Relaxed structures from a DFT study of the fcc Cu(111) / L12 Al3Lu(111) junction

They can include metastable forms and reference structures, such as a clean host or a free molecule. Learned potentials proposed many of the starting structures, and made any amorphous part.

The stack (Al45Cu80Lu15), relaxed in r2SCAN under constraints:
140
Lattice="10.1516 0 0 -5.0758 8.7915 0 0 0 34" pbc="T T F"
Cu 0 1.465 6.5
Cu 2.538 1.465 6.5
Cu 5.076 1.465 6.5
Cu 7.614 1.465 6.5
Cu -1.269 3.663 6.5
Cu 1.269 3.663 6.5
Cu 3.807 3.663 6.5
Cu 6.345 3.663 6.5
Cu -2.538 5.861 6.5
Cu 0 5.861 6.5
Cu 2.538 5.861 6.5
Cu 5.076 5.861 6.5
Cu -3.807 8.059 6.5
Cu -1.269 8.059 6.5
Cu 1.269 8.059 6.5
Cu 3.807 8.059 6.5
Cu 1.269 0.733 8.559
Cu 3.807 0.733 8.559
Cu 6.345 0.733 8.559
Cu 8.883 0.733 8.559
Cu 0 2.931 8.559
Cu 2.538 2.931 8.559
Cu 5.076 2.931 8.559
Cu 7.614 2.931 8.559
Cu -1.269 5.128 8.559
Cu 1.269 5.128 8.559
Cu 3.807 5.128 8.559
Cu 6.345 5.128 8.559
Cu -2.538 7.326 8.559
Cu 0 7.326 8.559
Cu 2.538 7.326 8.559
Cu 5.076 7.326 8.559
Cu 0.004 0.006 10.606
Cu 1.269 2.193 10.611
Cu 3.797 2.192 10.608
Cu 6.343 2.193 10.618
Cu 8.88 2.186 10.61
Cu -2.527 4.398 10.596
Cu 0.006 4.383 10.608
Cu 2.532 4.398 10.609
Cu 5.076 4.379 10.596
Cu -1.268 6.588 10.619
Cu 1.271 6.588 10.615
Cu 3.808 6.591 10.619
Cu 6.334 6.595 10.597
Cu -2.529 8.789 10.609
Cu -0.001 8.786 10.615
Cu 2.538 8.79 10.615
Cu -1.268 3.635 12.645
Cu 3.787 3.666 12.643
Cu 6.397 3.689 12.649
Cu -3.79 8.064 12.645
Cu 2.524 1.439 12.683
Cu -0.009 1.481 12.682
Cu 5.046 1.462 12.66
Cu 7.592 1.454 12.695
Cu 1.294 3.653 12.682
Cu 0.011 5.824 12.662
Cu 5.078 5.794 12.652
Cu -2.591 5.882 12.652
Cu 2.546 5.875 12.694
Cu -1.254 8.036 12.693
Cu 1.269 8.052 12.673
Cu 3.828 8.077 12.66
Cu 5.136 3.027 14.583
Cu -1.388 5.125 14.593
Cu 5.132 7.216 14.591
Cu 1.155 0.704 14.738
Cu 6.229 0.743 14.742
Cu 2.615 2.838 14.739
Cu 0.036 3.041 14.734
Cu 0.044 7.213 14.737
Cu 2.612 7.415 14.737
Cu 3.785 0.685 14.791
Cu 8.857 0.774 14.791
Cu 7.631 2.901 14.8
Cu 1.323 5.128 14.791
Cu 3.777 5.116 14.802
Cu -2.527 7.352 14.794
Cu 6.346 5.123 15.048
Al 7.258 0.724 16.926
Al 2.183 0.758 16.924
Al -0.429 2.145 16.924
Al 2.086 3.714 16.927
Al 2.085 6.557 16.927
Al -0.428 8.124 16.921
Lu 4.671 2.224 17.047
Lu -0.432 5.132 17.049
Lu 4.675 8.05 17.05
Al 7.165 3.732 17.071
Al 4.735 5.139 17.071
Al -2.986 6.535 17.068
Al 0.446 0.743 19.41
Al 5.521 0.736 19.409
Al 2.964 2.211 19.409
Lu 8.056 2.194 19.415
Al 0.436 3.661 19.411
Al 5.507 3.663 19.437
Al -2.096 5.135 19.436
Lu 2.963 5.136 19.417
Al 0.435 6.609 19.41
Al 5.508 6.608 19.437
Lu -2.095 8.076 19.413
Al 2.964 8.061 19.41
Al 3.824 0.748 21.837
Al 8.9 0.731 21.837
Lu 1.281 2.205 21.812
Al 6.359 2.203 21.842
Al -1.256 3.668 21.843
Al 3.816 3.67 21.843
Al 1.273 5.135 21.837
Lu 6.356 5.135 21.823
Al -1.256 6.603 21.843
Al 3.816 6.601 21.843
Al -3.792 8.068 21.842
Lu 1.281 8.066 21.813
Al 2.127 0.74 24.254
Al 7.202 0.74 24.254
Al -0.411 2.205 24.254
Lu 4.664 2.205 24.254
Al 2.127 3.67 24.254
Al 7.202 3.67 24.254
Lu -0.411 5.135 24.254
Al 4.664 5.135 24.254
Al -2.949 6.601 24.254
Al 2.127 6.601 24.254
Al -0.411 8.066 24.254
Lu 4.664 8.066 24.254
Al 0.435 0.74 26.659
Al 5.51 0.74 26.659
Al 2.972 2.205 26.659
Lu 8.048 2.205 26.659
Al 0.435 3.67 26.659
Al 5.51 3.67 26.659
Al -2.103 5.135 26.659
Lu 2.972 5.135 26.659
Al 0.435 6.601 26.659
Al 5.51 6.601 26.659
Lu -2.103 8.066 26.659
Al 2.972 8.066 26.659

The stack (Al45Cu80Lu15), relaxed in r2SCAN under constraints:
140
Lattice="10.1516 0 0 -5.0758 8.7915 0 0 0 34" pbc="T T F"
Cu 0 1.465 6.5
Cu 2.538 1.465 6.5
Cu 5.076 1.465 6.5
Cu 7.614 1.465 6.5
Cu -1.269 3.663 6.5
Cu 1.269 3.663 6.5
Cu 3.807 3.663 6.5
Cu 6.345 3.663 6.5
Cu -2.538 5.861 6.5
Cu 0 5.861 6.5
Cu 2.538 5.861 6.5
Cu 5.076 5.861 6.5
Cu -3.807 8.059 6.5
Cu -1.269 8.059 6.5
Cu 1.269 8.059 6.5
Cu 3.807 8.059 6.5
Cu 1.269 0.733 8.559
Cu 3.807 0.733 8.559
Cu 6.345 0.733 8.559
Cu 8.883 0.733 8.559
Cu 0 2.931 8.559
Cu 2.538 2.931 8.559
Cu 5.076 2.931 8.559
Cu 7.614 2.931 8.559
Cu -1.269 5.128 8.559
Cu 1.269 5.128 8.559
Cu 3.807 5.128 8.559
Cu 6.345 5.128 8.559
Cu -2.538 7.326 8.559
Cu 0 7.326 8.559
Cu 2.538 7.326 8.559
Cu 5.076 7.326 8.559
Cu 1.27 2.182 10.593
Cu 3.819 2.203 10.596
Cu 6.35 2.183 10.61
Cu 8.876 2.203 10.605
Cu 0.005 4.394 10.615
Cu 2.533 4.396 10.605
Cu 5.079 4.386 10.625
Cu 7.615 4.387 10.622
Cu -1.27 6.592 10.608
Cu 1.271 6.601 10.603
Cu 3.815 6.593 10.608
Cu 6.346 6.587 10.614
Cu -2.534 8.786 10.615
Cu 0 8.782 10.615
Cu 2.541 8.786 10.612
Cu 5.07 8.785 10.611
Cu -0.03 1.478 12.639
Cu 2.585 1.489 12.634
Cu 0.01 5.882 12.646
Cu 2.546 5.879 12.638
Cu 5.066 1.451 12.656
Cu 7.643 1.455 12.672
Cu 1.274 3.589 12.651
Cu 6.354 3.609 12.678
Cu -1.244 3.682 12.7
Cu 3.767 3.679 12.679
Cu 5.09 5.843 12.678
Cu -2.536 5.85 12.675
Cu -1.279 8.038 12.692
Cu 3.807 8.035 12.69
Cu -3.815 8.054 12.661
Cu 1.271 8.078 12.686
Cu 1.3 0.842 14.554
Cu 1.295 5.03 14.557
Cu 6.362 0.869 14.702
Cu 4.957 2.936 14.692
Cu 6.366 5.009 14.703
Cu 8.955 0.649 14.751
Cu 3.785 0.682 14.752
Cu 7.719 2.936 14.777
Cu -1.202 5.23 14.751
Cu 3.781 5.198 14.751
Cu -2.614 7.324 14.778
Cu 2.464 7.335 14.775
Cu 5.108 7.295 14.785
Cu 0.027 7.365 14.785
Cu -0.006 2.931 14.888
Cu 2.55 2.936 15.018
Al 6.194 5.943 16.912
Al -1.397 7.32 16.915
Al 3.68 7.351 16.914
Al 1.119 8.725 16.912
Lu 1.12 0.032 17.042
Al 8.71 1.532 16.974
Al 3.63 1.554 17.03
Al -1.441 4.345 16.973
Al 3.633 4.324 17.028
Lu 1.122 5.85 17.044
Al 1.159 2.942 17.103
Lu 6.182 2.936 17.072
Lu 4.508 0.002 19.402
Al 9.57 0.011 19.413
Al 1.961 1.469 19.436
Al 7.042 1.461 19.423
Lu -0.585 2.94 19.445
Al 4.504 2.939 19.433
Al 1.962 4.411 19.436
Al 7.042 4.417 19.422
Al -0.582 5.868 19.414
Lu 4.51 5.876 19.402
Al -3.103 7.337 19.404
Al 1.973 7.334 19.405
Al 2.813 0.007 21.84
Lu 7.886 0.007 21.815
Al 0.273 1.47 21.849
Al 5.347 1.469 21.844
Lu 2.81 2.94 21.824
Al 7.876 2.94 21.846
Al 0.273 4.41 21.849
Al 5.347 4.41 21.844
Lu -2.265 5.873 21.816
Al 2.814 5.872 21.841
Al 0.276 7.329 21.836
Al 5.352 7.342 21.836
Lu 1.118 0.009 24.257
Al 6.194 0.009 24.257
Al 3.656 1.474 24.257
Al 8.732 1.474 24.257
Al 1.118 2.94 24.257
Lu 6.194 2.94 24.257
Al -1.42 4.405 24.257
Al 3.656 4.405 24.257
Lu 1.118 5.87 24.257
Al 6.194 5.87 24.257
Al -1.42 7.335 24.257
Al 3.656 7.335 24.257
Lu 4.502 0.009 26.662
Al 9.578 0.009 26.662
Al 1.964 1.474 26.662
Al 7.04 1.474 26.662
Lu -0.574 2.94 26.662
Al 4.502 2.94 26.662
Al 1.964 4.405 26.662
Al 7.04 4.405 26.662
Al -0.574 5.87 26.662
Lu 4.502 5.87 26.662
Al -3.112 7.335 26.662
Al 1.964 7.335 26.662

The stack (Al45Cu80Lu15), relaxed in r2SCAN under constraints:
140
Lattice="10.1516 0 0 -5.0758 8.7915 0 0 0 34" pbc="T T F"
Cu 0 1.465 6.5
Cu 2.538 1.465 6.5
Cu 5.076 1.465 6.5
Cu 7.614 1.465 6.5
Cu -1.269 3.663 6.5
Cu 1.269 3.663 6.5
Cu 3.807 3.663 6.5
Cu 6.345 3.663 6.5
Cu -2.538 5.861 6.5
Cu 0 5.861 6.5
Cu 2.538 5.861 6.5
Cu 5.076 5.861 6.5
Cu -3.807 8.059 6.5
Cu -1.269 8.059 6.5
Cu 1.269 8.059 6.5
Cu 3.807 8.059 6.5
Cu 1.269 0.733 8.559
Cu 3.807 0.733 8.559
Cu 6.345 0.733 8.559
Cu 8.883 0.733 8.559
Cu 0 2.931 8.559
Cu 2.538 2.931 8.559
Cu 5.076 2.931 8.559
Cu 7.614 2.931 8.559
Cu -1.269 5.128 8.559
Cu 1.269 5.128 8.559
Cu 3.807 5.128 8.559
Cu 6.345 5.128 8.559
Cu -2.538 7.326 8.559
Cu 0 7.326 8.559
Cu 2.538 7.326 8.559
Cu 5.076 7.326 8.559
Cu 2.553 0 10.598
Cu -1.264 2.193 10.618
Cu 1.262 2.194 10.606
Cu 3.8 2.201 10.609
Cu 6.342 2.197 10.621
Cu -2.535 4.391 10.618
Cu 0.012 4.393 10.606
Cu 2.538 4.392 10.616
Cu 5.08 4.383 10.601
Cu -1.271 6.578 10.604
Cu 1.273 6.594 10.605
Cu 3.803 6.58 10.607
Cu 6.337 6.597 10.6
Cu 0.001 8.789 10.62
Cu 2.535 8.786 10.614
Cu 5.075 8.788 10.615
Cu 5.08 5.822 12.64
Cu 0.016 5.864 12.648
Cu -3.752 8.089 12.646
Cu -0.007 1.442 12.703
Cu 2.516 1.459 12.652
Cu 5.044 1.478 12.668
Cu 7.614 1.457 12.664
Cu 1.285 3.632 12.675
Cu -1.232 3.667 12.656
Cu 3.824 3.677 12.671
Cu 6.366 3.661 12.698
Cu -2.595 5.881 12.664
Cu 2.515 5.857 12.679
Cu -1.263 7.996 12.664
Cu 3.799 8.026 12.651
Cu 1.265 8.063 12.692
Cu 3.739 0.615 14.627
Cu -1.337 5.216 14.603
Cu 5.192 7.314 14.554
Cu 8.834 0.625 14.735
Cu 6.275 0.813 14.715
Cu 2.661 2.892 14.7
Cu 7.738 2.937 14.706
Cu 1.206 5.038 14.723
Cu 3.771 5.223 14.726
Cu 0.038 2.891 14.798
Cu 5.114 2.967 14.794
Cu 0.052 7.304 14.805
Cu 2.514 7.323 14.802
Cu 1.232 0.753 14.854
Cu 6.312 5.091 14.876
Cu -2.54 7.315 15.014
Al -0.701 1.528 16.918
Al 1.725 2.943 16.927
Al 6.802 2.98 16.933
Al 4.383 4.381 16.929
Al 1.824 5.935 16.908
Al 1.83 8.767 16.906
Lu 4.358 7.349 17.04
Al 1.818 0.012 17.087
Lu 4.325 1.482 17.06
Lu -0.747 4.437 17.055
Al -3.263 5.894 17.097
Al -0.778 7.359 17.069
Al 0.107 0.03 19.426
Al 5.193 0.023 19.428
Al 2.638 1.496 19.431
Lu 7.722 1.491 19.385
Al 0.107 2.957 19.406
Al 5.183 2.957 19.409
Al -2.434 4.419 19.431
Lu 2.645 4.422 19.385
Al 0.117 5.892 19.427
Al 5.183 5.884 19.428
Al 2.648 7.352 19.399
Lu -2.426 7.354 19.483
Al 8.566 0.027 21.838
Lu 0.952 1.494 21.818
Al 6.034 1.492 21.838
Al -1.586 2.953 21.84
Al 3.49 2.961 21.84
Al 0.957 4.422 21.837
Lu 6.028 4.42 21.819
Al 3.49 5.887 21.838
Lu 0.957 7.353 21.818
Al 3.498 0.038 21.856
Al -1.577 5.876 21.856
Al -4.134 7.353 21.855
Al 1.799 0.027 24.257
Al 6.875 0.027 24.257
Al -0.738 1.492 24.257
Lu 4.337 1.492 24.257
Al 1.799 2.957 24.257
Al 6.875 2.957 24.257
Lu -0.738 4.422 24.257
Al 4.337 4.422 24.257
Al -3.276 5.888 24.257
Al 1.799 5.888 24.257
Al -0.738 7.353 24.257
Lu 4.337 7.353 24.257
Al 0.107 0.027 26.662
Al 5.183 0.027 26.662
Al 2.645 1.492 26.662
Lu 7.721 1.492 26.662
Al 0.107 2.957 26.662
Al 5.183 2.957 26.662
Al -2.43 4.422 26.662
Lu 2.645 4.422 26.662
Al 0.107 5.888 26.662
Al 5.183 5.888 26.662
Lu -2.43 7.353 26.662
Al 2.645 7.353 26.662

The stack (Al45Cu80Lu15), relaxed in r2SCAN under constraints:
140
Lattice="10.1516 0 0 -5.0758 8.7915 0 0 0 34" pbc="T T F"
Cu 0 1.465 6.5
Cu 2.538 1.465 6.5
Cu 5.076 1.465 6.5
Cu 7.614 1.465 6.5
Cu -1.269 3.663 6.5
Cu 1.269 3.663 6.5
Cu 3.807 3.663 6.5
Cu 6.345 3.663 6.5
Cu -2.538 5.861 6.5
Cu 0 5.861 6.5
Cu 2.538 5.861 6.5
Cu 5.076 5.861 6.5
Cu -3.807 8.059 6.5
Cu -1.269 8.059 6.5
Cu 1.269 8.059 6.5
Cu 3.807 8.059 6.5
Cu 1.269 0.733 8.559
Cu 3.807 0.733 8.559
Cu 6.345 0.733 8.559
Cu 8.883 0.733 8.559
Cu 0 2.931 8.559
Cu 2.538 2.931 8.559
Cu 5.076 2.931 8.559
Cu 7.614 2.931 8.559
Cu -1.269 5.128 8.559
Cu 1.269 5.128 8.559
Cu 3.807 5.128 8.559
Cu 6.345 5.128 8.559
Cu -2.538 7.326 8.559
Cu 0 7.326 8.559
Cu 2.538 7.326 8.559
Cu 5.076 7.326 8.559
Cu 2.535 0.002 10.601
Cu 5.086 0.004 10.593
Cu 10.136 0.003 10.589
Cu 1.275 2.196 10.618
Cu 3.801 2.196 10.615
Cu 6.344 2.193 10.624
Cu 8.883 2.195 10.622
Cu 0.003 4.395 10.614
Cu 2.534 4.39 10.607
Cu 5.068 4.396 10.62
Cu 7.613 4.376 10.591
Cu -1.262 6.587 10.601
Cu 1.266 6.583 10.621
Cu 3.806 6.582 10.615
Cu 6.341 6.586 10.6
Cu 2.538 8.788 10.625
Cu -2.531 5.801 12.608
Cu -3.859 8.075 12.607
Cu -1.235 8.079 12.61
Cu 0.011 1.448 12.665
Cu 2.544 1.441 12.706
Cu 5.064 1.456 12.675
Cu 7.62 1.461 12.705
Cu -1.27 3.671 12.672
Cu 1.267 3.656 12.672
Cu 3.789 3.662 12.669
Cu 6.337 3.668 12.668
Cu 2.536 5.839 12.669
Cu -0.015 5.859 12.709
Cu 5.097 5.872 12.705
Cu 3.813 8.034 12.674
Cu 1.256 8.052 12.667
Cu -2.558 7.315 14.424
Cu 8.92 0.688 14.749
Cu -0.027 2.898 14.665
Cu 5.053 2.941 14.668
Cu 3.851 5.155 14.744
Cu 2.509 7.306 14.663
Cu 1.305 0.686 14.822
Cu 6.338 0.727 14.757
Cu 2.521 2.903 14.755
Cu 7.594 2.968 14.751
Cu 1.252 5.115 14.758
Cu 6.383 5.161 14.832
Cu -0.053 7.332 14.81
Cu 3.805 0.692 14.853
Cu -1.271 5.159 14.862
Cu 5.102 7.327 14.893
Al 5.182 0.028 16.945
Al 0.108 5.888 16.948
Al 0.094 0.033 16.977
Al 2.634 1.502 16.953
Al -2.443 4.411 16.967
Al 5.17 5.879 16.983
Lu -2.435 7.354 17.008
Lu 7.723 1.495 17.094
Al 5.177 2.924 17.058
Al 0.1 3.012 17.054
Lu 2.646 4.425 17.098
Al 2.724 7.36 17.05
Al 3.494 0.027 19.409
Al 8.582 0.029 19.448
Lu 0.958 1.498 19.438
Al 6.024 1.487 19.447
Al 3.495 2.95 19.45
Al -1.581 2.97 19.449
Al 0.949 4.434 19.448
Lu 6.034 4.422 19.444
Al -1.581 5.893 19.411
Al 3.505 5.891 19.45
Al -4.118 7.356 19.415
Lu 0.962 7.357 19.428
Lu 4.338 1.49 21.836
Lu -0.738 4.429 21.836
Lu 4.344 7.356 21.837
Al 1.807 0.022 21.856
Al 6.878 0.028 21.863
Al -0.733 1.496 21.864
Al 1.802 2.961 21.864
Al 6.878 2.958 21.865
Al 4.342 4.424 21.865
Al -3.269 5.899 21.857
Al 1.802 5.893 21.864
Al -0.742 7.356 21.852
Al 0.11 0.029 24.275
Al 5.186 0.029 24.275
Al 2.648 1.495 24.275
Lu 7.724 1.495 24.275
Al 0.11 2.96 24.275
Al 5.186 2.96 24.275
Al -2.428 4.425 24.275
Lu 2.648 4.425 24.275
Al 0.11 5.89 24.275
Al 5.186 5.89 24.275
Lu -2.428 7.356 24.275
Al 2.648 7.356 24.275
Al 3.494 0.029 26.68
Al 8.57 0.029 26.68
Lu 0.956 1.495 26.68
Al 6.032 1.495 26.68
Al -1.582 2.96 26.68
Al 3.494 2.96 26.68
Al 0.956 4.425 26.68
Lu 6.032 4.425 26.68
Al -1.582 5.89 26.68
Al 3.494 5.89 26.68
Al -4.12 7.356 26.68
Lu 0.956 7.356 26.68

The stack (Al45Cu79Lu15), relaxed in r2SCAN under constraints:
139
Lattice="10.1516 0 0 -5.0758 8.7915 0 0 0 34" pbc="T T F"
Cu 0 1.465 6.5
Cu 2.538 1.465 6.5
Cu 5.076 1.465 6.5
Cu 7.614 1.465 6.5
Cu -1.269 3.663 6.5
Cu 1.269 3.663 6.5
Cu 3.807 3.663 6.5
Cu 6.345 3.663 6.5
Cu -2.538 5.861 6.5
Cu 0 5.861 6.5
Cu 2.538 5.861 6.5
Cu 5.076 5.861 6.5
Cu -3.807 8.059 6.5
Cu -1.269 8.059 6.5
Cu 1.269 8.059 6.5
Cu 3.807 8.059 6.5
Cu 1.269 0.733 8.559
Cu 3.807 0.733 8.559
Cu 6.345 0.733 8.559
Cu 8.883 0.733 8.559
Cu 0 2.931 8.559
Cu 2.538 2.931 8.559
Cu 5.076 2.931 8.559
Cu 7.614 2.931 8.559
Cu -1.269 5.128 8.559
Cu 1.269 5.128 8.559
Cu 3.807 5.128 8.559
Cu 6.345 5.128 8.559
Cu -2.538 7.326 8.559
Cu 0 7.326 8.559
Cu 2.538 7.326 8.559
Cu 5.076 7.326 8.559
Cu -1.26 2.192 10.605
Cu 1.26 2.193 10.601
Cu 3.805 2.194 10.613
Cu 6.347 2.194 10.613
Cu -2.533 4.398 10.6
Cu 0 4.391 10.589
Cu 2.535 4.398 10.605
Cu 5.079 4.401 10.605
Cu -1.274 6.582 10.605
Cu 1.274 6.58 10.6
Cu 3.815 6.589 10.63
Cu 6.341 6.595 10.63
Cu -2.549 8.784 10.605
Cu 0 8.784 10.613
Cu 2.546 8.779 10.605
Cu 5.072 8.779 10.629
Cu 2.512 1.447 12.644
Cu 7.637 1.433 12.64
Cu -1.26 3.659 12.635
Cu 1.26 3.66 12.635
Cu 3.817 3.686 12.639
Cu 6.348 3.681 12.644
Cu -0.001 5.844 12.635
Cu -1.302 8.044 12.64
Cu 1.292 8.034 12.644
Cu 0.002 1.433 12.687
Cu 5.076 1.456 12.674
Cu -2.559 5.862 12.687
Cu 2.557 5.865 12.687
Cu 5.089 5.872 12.728
Cu 3.818 8.028 12.73
Cu -3.831 8.052 12.73
Cu 2.548 2.947 14.614
Cu 7.628 2.905 14.614
Cu -0.023 7.321 14.612
Cu 3.773 0.711 14.705
Cu 6.376 0.706 14.704
Cu 0.005 2.897 14.706
Cu 5.079 2.959 14.705
Cu -1.293 5.131 14.706
Cu 1.287 5.141 14.706
Cu 1.263 0.714 14.825
Cu 8.917 0.67 14.785
Cu 6.339 5.135 14.823
Cu 3.837 5.179 14.784
Cu -2.6 7.317 14.785
Cu 2.551 7.318 14.825
Lu 5.076 7.316 16.582
Al 7.612 0.003 16.887
Al -0.01 1.465 16.886
Al 5.064 4.376 16.884
Al 2.535 5.837 16.887
Al -2.523 5.854 16.887
Al -2.523 8.776 16.887
Lu 5.076 1.454 17.027
Al 2.502 2.857 16.995
Al 7.58 2.981 16.995
Lu 0 4.385 17.032
Al 0.069 7.314 16.992
Al 5.91 5.875 19.242
Al 3.412 7.315 19.243
Al -4.242 8.756 19.243
Al 3.371 1.442 19.359
Lu 8.455 1.466 19.353
Al 0.844 2.902 19.361
Al 5.919 2.937 19.359
Al -1.706 4.397 19.361
Lu 3.379 4.373 19.352
Al 0.867 5.855 19.36
Lu -1.674 7.315 19.352
Al 0.867 8.776 19.358
Lu 1.686 1.443 21.73
Lu 6.761 4.396 21.73
Al 4.239 5.864 21.743
Al -3.398 7.315 21.741
Lu 1.705 7.315 21.729
Al 4.239 8.766 21.743
Al 6.772 1.456 21.768
Al -0.848 2.918 21.77
Al 4.227 2.921 21.77
Al 1.696 4.383 21.769
Al -0.845 5.853 21.77
Al -0.845 8.778 21.77
Al 0.001 1.454 24.173
Lu 5.077 1.454 24.173
Al 2.539 2.92 24.173
Al 7.615 2.92 24.173
Lu 0.001 4.385 24.173
Al 5.077 4.385 24.173
Al -2.537 5.85 24.173
Al 2.539 5.85 24.173
Al 0.001 7.315 24.173
Lu 5.077 7.315 24.173
Al -2.537 8.781 24.173
Al 2.539 8.781 24.173
Al 3.385 1.454 26.578
Lu 8.461 1.454 26.578
Al 0.847 2.92 26.578
Al 5.923 2.92 26.578
Al -1.691 4.385 26.578
Lu 3.385 4.385 26.578
Al 0.847 5.85 26.578
Al 5.923 5.85 26.578
Lu -1.691 7.315 26.578
Al 3.385 7.315 26.578
Al -4.229 8.781 26.578
Al 0.847 8.781 26.578

The stack (Al45Cu78Lu15), relaxed in r2SCAN under constraints:
138
Lattice="10.1516 0 0 -5.0758 8.7915 0 0 0 34" pbc="T T F"
Cu 0 1.465 6.5
Cu 2.538 1.465 6.5
Cu 5.076 1.465 6.5
Cu 7.614 1.465 6.5
Cu -1.269 3.663 6.5
Cu 1.269 3.663 6.5
Cu 3.807 3.663 6.5
Cu 6.345 3.663 6.5
Cu -2.538 5.861 6.5
Cu 0 5.861 6.5
Cu 2.538 5.861 6.5
Cu 5.076 5.861 6.5
Cu -3.807 8.059 6.5
Cu -1.269 8.059 6.5
Cu 1.269 8.059 6.5
Cu 3.807 8.059 6.5
Cu 1.269 0.733 8.559
Cu 3.807 0.733 8.559
Cu 6.345 0.733 8.559
Cu 8.883 0.733 8.559
Cu 0 2.931 8.559
Cu 2.538 2.931 8.559
Cu 5.076 2.931 8.559
Cu 7.614 2.931 8.559
Cu -1.269 5.128 8.559
Cu 1.269 5.128 8.559
Cu 3.807 5.128 8.559
Cu 6.345 5.128 8.559
Cu -2.538 7.326 8.559
Cu 0 7.326 8.559
Cu 2.538 7.326 8.559
Cu 5.076 7.326 8.559
Cu 0.029 0.012 10.6
Cu 7.635 0.003 10.607
Cu 1.269 2.206 10.588
Cu 3.798 2.186 10.588
Cu 6.332 2.205 10.624
Cu 8.874 2.201 10.607
Cu -0.02 4.391 10.627
Cu 2.539 4.398 10.596
Cu 5.078 4.371 10.621
Cu 7.595 4.377 10.65
Cu -1.28 6.569 10.627
Cu 1.262 6.584 10.611
Cu 3.826 6.603 10.609
Cu 6.348 6.578 10.604
Cu -2.525 8.779 10.594
Cu 0.008 8.784 10.591
Cu 2.501 1.439 12.625
Cu -0.008 1.529 12.636
Cu 5.028 1.463 12.64
Cu 3.789 3.605 12.642
Cu 1.272 3.697 12.642
Cu 2.58 5.886 12.63
Cu -3.748 8.009 12.64
Cu -1.226 8.031 12.639
Cu 1.314 8.071 12.63
Cu 7.575 1.495 12.661
Cu -1.321 3.664 12.73
Cu -2.56 5.797 12.724
Cu -0.03 5.836 12.72
Cu 5.095 5.798 12.657
Cu 3.902 8.108 12.655
Cu 6.297 3.63 12.845
Cu 1.114 0.639 14.634
Cu 2.718 7.428 14.649
Cu 3.703 0.715 14.665
Cu 6.214 0.853 14.666
Cu 8.813 0.906 14.698
Cu 2.477 2.837 14.679
Cu 0.021 3.137 14.697
Cu 3.851 4.943 14.655
Cu 1.384 5.23 14.683
Cu -2.341 7.223 14.686
Cu 5.195 7.17 14.693
Cu 0.154 7.367 14.697
Cu 7.621 2.982 14.95
Cu 6.391 5.104 14.957
Lu 4.569 2.614 16.599
Lu -0.718 5.423 16.596
Al 2.009 1.156 16.796
Al 1.923 4.017 16.777
Al 1.827 6.912 16.81
Al -0.622 8.419 16.776
Al 7.077 1.079 16.871
Al -0.648 2.484 16.879
Al 4.527 5.539 16.876
Al -3.234 6.915 16.886
Lu 4.466 8.41 16.969
Al 6.979 4.056 17.069
Al 5.303 1.091 19.175
Al 2.801 2.569 19.158
Al 0.232 4.025 19.175
Al 5.29 3.988 19.233
Al -2.272 5.485 19.235
Al 0.203 6.929 19.16
Al 0.26 1.109 19.265
Lu 7.86 2.528 19.324
Lu 2.764 5.492 19.257
Al 5.315 6.938 19.275
Lu -2.31 8.425 19.256
Al 2.735 8.401 19.263
Lu 1.087 2.565 21.622
Lu 6.155 5.48 21.642
Lu 1.063 8.412 21.623
Al 3.622 1.103 21.652
Al 8.696 1.081 21.688
Al 6.141 2.552 21.672
Al -1.451 4.03 21.673
Al 3.616 4.02 21.664
Al 1.063 5.486 21.65
Al -1.461 6.949 21.664
Al 3.605 6.943 21.679
Al -3.987 8.419 21.677
Al 1.924 1.089 24.078
Al 6.999 1.089 24.078
Al -0.614 2.554 24.078
Lu 4.462 2.554 24.078
Al 1.924 4.019 24.078
Al 6.999 4.019 24.078
Lu -0.614 5.484 24.078
Al 4.462 5.484 24.078
Al -3.152 6.95 24.078
Al 1.924 6.95 24.078
Al -0.614 8.415 24.078
Lu 4.462 8.415 24.078
Al 0.232 1.089 26.483
Al 5.308 1.089 26.483
Al 2.77 2.554 26.483
Lu 7.845 2.554 26.483
Al 0.232 4.019 26.483
Al 5.308 4.019 26.483
Al -2.306 5.484 26.483
Lu 2.77 5.484 26.483
Al 0.232 6.95 26.483
Al 5.308 6.95 26.483
Lu -2.306 8.415 26.483
Al 2.77 8.415 26.483
